Relaxed surfaces of Th4LuLa2N7 (P1)

Miller indices refer to the conventional cell with roughly a = 6.3 Å, b = 6.3 Å, c = 6.3 Å, alpha = 99.6°, beta = 99.6°, gamma = 99.6°. A slab's termination, or an adsorbate's site, needn't be the most stable one. Unless it was free, the lattice is the bulk crystal's, which may come from another functional.

A (21-1) slab (8 La, 4 Lu, 28 N and 16 Th atoms), relaxed in r2SCAN with the first 28 atoms held:
56
Lattice="8.1429 0 0 -1.5842 11.3708 0 0 0 23.6367" pbc="T T F"
N -1.483 11.349 10.395
N 6.635 3.378 10.509
La 4.073 4.05 10.514
Lu 7.334 5.684 10.531
N 4.995 6.579 10.528
Th 2.409 7.294 10.491
N 0.002 8.047 10.527
Th 5.733 8.941 10.536
N 3.243 9.655 10.477
Th 0.866 10.561 10.543
La 5.68 0.81 10.552
N 3.125 1.549 10.633
Th 0.817 2.46 10.556
N 1.459 4.934 10.666
N 2.556 7.289 12.971
Lu 3.23 1.624 13.107
N 0.892 2.519 13.103
Th 6.449 3.234 13.066
N 4.041 3.986 13.103
Th 1.63 4.88 13.112
N 7.283 5.595 13.052
Th 4.906 6.501 13.119
La -0.007 8.12 13.127
Th 3.272 9.771 13.131
N 0.947 10.688 13.084
La 6.528 11.361 13.09
N 5.499 0.874 13.241
N 5.58 8.86 13.208
N 4.285 4.071 7.899
N 5.714 0.73 7.977
Th 4.885 6.531 8.029
La 0.092 8.074 7.968
Th 6.479 11.368 7.977
Th 3.336 1.591 8.057
N 0.788 2.24 8.096
Th 6.518 3.315 8.064
La 1.682 4.831 8.083
N 2.604 7.492 8.086
N 0.997 10.683 8.129
N 7.16 5.656 8.192
N 5.578 9.011 8.162
Lu 3.29 9.755 8.201
N 3.134 1.506 15.467
N 6.623 3.089 15.458
N 5.087 6.648 15.523
Lu 5.704 8.932 15.462
N 3.379 9.897 15.544
Th 5.647 0.782 15.649
Th 0.808 2.418 15.61
La 4.032 4.068 15.62
N 1.426 4.758 15.567
La 2.477 7.359 15.591
Th 0.724 10.511 15.555
N 6.534 11.363 15.626
Th 7.324 5.824 15.669
N -0.227 8.183 15.708

A (1-12) slab (8 La, 4 Lu, 28 N and 16 Th atoms), relaxed in r2SCAN with the first 28 atoms held:
56
Lattice="8.1281 0 0 -1.6924 11.4064 0 0 0 23.6275" pbc="T T F"
N 5.682 0.853 10.426
N 2.34 7.371 10.404
N 5.703 8.869 10.392
La 0.016 0.015 10.497
La 3.225 1.666 10.493
N 0.704 2.625 10.518
Th 6.431 3.261 10.473
Th 1.614 4.935 10.513
Th 4.86 6.538 10.527
Lu -0.05 8.173 10.5
Th 3.2 9.813 10.513
N 0.82 10.403 10.505
N -0.83 5.797 10.611
N 4.04 4.18 10.663
N 6.427 3.31 12.976
N 1.662 4.808 12.964
N -0.051 8.198 12.998
Th 0.698 10.607 13.045
Th 5.701 0.874 13.085
Th 0.82 2.477 13.099
Lu 4.037 4.112 13.072
Th -0.841 5.752 13.085
N 4.907 6.342 13.078
La 2.411 7.36 13.069
La 5.62 9.012 13.065
N 3.099 9.971 13.09
N 0 0.119 13.235
N 3.257 1.736 13.183
N 0.025 0.005 7.929
N 3.375 1.451 7.917
Th 0.749 2.381 8.03
La 4.047 3.977 7.98
La 7.254 5.729 7.99
Th 2.357 7.338 7.969
Th 5.669 9.037 7.989
Th 0.808 10.658 8.028
N 6.601 2.97 8.056
N 1.567 5.032 8.063
N 4.699 6.819 8.107
N 3.229 9.803 8.112
Lu 5.674 0.832 8.159
N -0.043 8.242 8.153
Lu 0.008 0.046 15.444
N 4.054 4.08 15.438
N 5.735 0.764 15.477
N 0.945 2.226 15.507
La 1.607 4.977 15.521
N 7.095 6.028 15.523
Th 4.773 6.534 15.512
N 0.668 10.634 15.465
Th 3.216 1.704 15.599
La 6.508 3.287 15.6
Th -0.097 8.258 15.613
Th 3.278 9.798 15.588
N 2.369 7.569 15.682
N 5.654 9.076 15.654

A (-121) slab (8 La, 4 Lu, 28 N and 16 Th atoms), relaxed in r2SCAN with the first 28 atoms held:
56
Lattice="8.1305 0 0 1.6331 11.4066 0 0 0 23.6527" pbc="T T F"
N 7.464 2.518 10.433
N 5.797 7.372 10.44
N 2.417 9.098 10.391
Th 8.089 0.03 10.547
N 2.329 0.837 10.513
La 4.88 1.61 10.514
Lu 1.625 3.26 10.509
N 3.994 4.055 10.497
Th 6.521 4.882 10.484
La 3.241 6.532 10.503
Th 8.146 8.148 10.497
Th 4.915 9.763 10.507
N 8.873 5.573 10.6
N 7.368 10.465 10.69
N 1.723 3.28 13.011
N 6.473 5.006 12.963
N 5.023 9.833 13.004
Th 2.446 0.79 13.055
La 7.297 2.44 13.075
Th 4.072 4.055 13.068
Th 0.841 5.67 13.078
Th 5.648 7.344 13.119
N 8.018 8.151 13.085
La 2.439 8.924 13.085
Lu 7.315 10.574 13.08
N 9.683 11.369 13.068
N 4.799 1.48 13.171
N 3.294 6.373 13.261
N 4.867 1.892 7.924
Th 7.311 2.417 8.02
Th 4.047 4.156 8.015
La 8.884 5.73 7.966
N 3.385 6.654 7.964
Th 2.531 8.909 7.96
La 7.289 10.558 8.015
N 0.167 0.167 8.081
Th 2.487 0.88 8.061
N 6.366 4.889 8.083
N 8.042 8.085 8.085
N 4.786 9.594 8.063
N 1.696 3.127 8.178
Lu 5.693 7.361 8.168
N 7.451 10.609 15.437
N 2.438 1.009 15.472
N 3.873 4.019 15.517
N 0.968 5.761 15.524
Lu 3.227 6.495 15.471
N 5.59 7.31 15.504
Th 9.745 11.357 15.519
Th 4.911 1.583 15.555
Th 1.606 3.286 15.614
La 6.444 4.864 15.571
Th 8.186 8.093 15.577
N 2.282 8.772 15.627
La 4.848 9.695 15.612
N 7.33 2.184 15.669

A (11-1) slab (6 La, 3 Lu, 21 N and 12 Th atoms), relaxed in r2SCAN with the first 16 atoms held:
42
Lattice="8.1305 0 0 -2.4588 7.7628 0 0 0 26.6736" pbc="T T F"
N 0.09 3.398 11.297
Lu -0.008 0.914 11.598
N 5.717 6.314 11.974
La 5.664 3.555 12.125
N 5.831 0.921 12.343
Th 3.264 6.21 12.693
N 3.166 3.759 13.068
La 3.247 1.104 13.237
N 0.766 6.17 13.366
Th 0.813 3.721 13.767
N 0.696 1.19 14.005
Th -1.635 6.382 14.299
N 6.417 3.827 14.587
Th 6.456 1.314 14.803
N 4.146 6.412 15.075
Lu 4.049 3.928 15.376
Lu 1.46 5.484 8.097
La 1.506 0.652 8.347
N 1.388 3.271 8.445
N -0.623 5.681 8.765
Th -0.861 3.212 8.983
N 7.411 0.787 9.413
La 4.919 5.874 9.496
N 4.959 3.094 9.758
Th 5.007 0.723 10
N 2.33 5.868 10.135
Th 2.503 3.342 10.515
N 2.373 0.821 10.593
Th -0.034 6.101 11.076
N 4.112 1.518 15.859
La 1.545 6.56 15.877
N 1.753 3.979 16.319
Th 1.625 1.478 16.542
N -1.042 6.739 16.577
La -0.913 4.097 16.948
N 7.134 1.396 17.1
Th 4.917 6.75 17.506
N 4.668 4.264 17.629
Th 4.849 1.533 18.087
N 2.708 6.827 18.078
N 2.702 2.12 18.481
Th 2.556 4.351 18.502
